Relaxed surfaces of In3O4 (Fd-3m)

Miller indices refer to the conventional cell with roughly a = 9.4 Å. A slab's termination, or an adsorbate's site, needn't be the most stable one. Unless it was free, the lattice is the bulk crystal's, which may come from another functional.

A (511) slab (36 In and 48 O atoms), relaxed in r2SCAN with the first 30 atoms held:
84
Lattice="6.5513 0 0 -3.2756 17.0207 0 0 0 24.6554" pbc="T T F"
O 4.913 4.55 10.353
In 1.638 14.814 10.736
O 1.638 8.058 11.119
O 4.913 7.999 11.329
O 0.154 16.361 11.287
O 3.121 16.361 11.287
In -1.638 12.923 11.405
In 4.913 0.946 11.628
In 0 9.456 11.628
In 3.276 9.456 11.628
In 1.638 5.989 11.85
O 1.638 10.913 11.926
O -0.154 2.551 11.968
O 3.43 2.551 11.968
O -1.638 10.854 12.136
In 4.913 4.098 12.519
O 1.638 14.362 12.902
O -0.154 5.644 13.07
O 3.43 5.644 13.07
O -1.638 14.303 13.112
In 1.638 2.206 13.188
In 4.913 7.25 13.411
In 0 15.76 13.411
In 3.276 15.76 13.411
In 1.638 12.293 13.633
O 4.913 0.197 13.71
O -0.154 8.855 13.751
O 3.43 8.855 13.751
O 1.638 0.137 13.919
In -1.638 10.402 14.302
In 1.638 2.274 7.015
In 4.913 0.451 7.63
In -1.638 10.345 7.849
O -1.638 12.608 7.751
O 0.257 3.788 7.879
O 3.019 3.788 7.879
O 1.638 12.589 7.919
In -0.042 13.853 8.23
In 3.318 13.853 8.23
In 1.638 5.324 8.283
O 1.638 15.258 8.628
O 0.214 6.901 8.659
O 3.062 6.901 8.659
O -1.638 15.244 8.66
In 1.638 8.442 9.006
O 0.195 10.008 9.524
O 3.081 10.008 9.524
O 1.638 1.651 9.559
O 4.913 1.656 9.611
In 4.913 6.572 9.567
In -0.006 3.098 9.815
In 3.282 3.098 9.815
In 1.638 11.595 9.787
In -1.638 16.695 10.13
O 1.638 4.557 10.38
O 0.152 13.222 10.363
O 3.124 13.222 10.363
O 4.913 3.711 14.604
O 1.638 3.624 14.671
O -0.149 11.974 14.665
O 3.425 11.974 14.665
In 1.638 8.459 14.927
In 0.004 5.07 15.254
In 3.272 5.07 15.254
In -1.638 13.625 15.263
O 1.638 6.471 15.441
O 4.913 6.56 15.444
O -0.203 15.186 15.518
O 3.478 15.186 15.518
In -1.638 16.797 16.053
In 4.913 2.415 16.413
O -1.638 9.935 16.397
O 1.638 9.92 16.388
O 0.183 1.217 16.586
O 3.093 1.217 16.586
In 1.638 2.78 16.813
In 0.052 11.354 16.803
In 3.224 11.354 16.803
O -0.109 3.916 16.992
O 3.385 3.916 16.992
O -1.638 12.588 17.11
In 1.638 14.952 17.091
O 1.638 12.594 17.266
In 4.913 7.779 17.355

A (100) slab (18 In and 24 O atoms), relaxed in r2SCAN with the first 14 atoms held:
42
Lattice="6.5513 0 0 0 6.5513 0 0 0 27.1883" pbc="T T F"
O 3.43 3.276 11.802
O 6.397 3.276 11.802
In 4.913 1.638 11.911
In 4.913 4.913 11.911
O 3.43 0 12.02
O 6.397 0 12.02
In 1.638 3.276 13.07
O 4.913 1.484 14.119
O 4.913 5.068 14.119
In 0 0 14.228
In 3.276 0 14.228
O 1.638 1.484 14.337
O 1.638 5.068 14.337
In 4.913 3.276 15.386
O 0.229 0 7.444
O 3.047 0 7.444
In 1.638 1.618 7.463
O 0.272 3.276 7.525
O 3.004 3.276 7.525
In 1.638 4.934 7.463
In 4.913 0 8.368
In 3.3 3.276 9.592
In 6.527 3.276 9.592
O 4.913 1.739 9.727
O 1.638 1.773 9.713
O 1.638 4.779 9.713
O 4.913 4.813 9.727
In 1.638 0 10.814
O 0.139 0 16.418
O 3.137 0 16.418
In 1.638 1.631 16.545
O 0.149 3.276 16.539
O 3.126 3.276 16.539
In 1.638 4.921 16.545
In 4.913 0 17.729
O 1.638 1.844 18.689
O 1.638 4.707 18.689
O 4.913 1.824 18.764
In 3.334 3.276 18.784
In 6.493 3.276 18.784
O 4.913 4.727 18.764
In 1.638 0 20.161
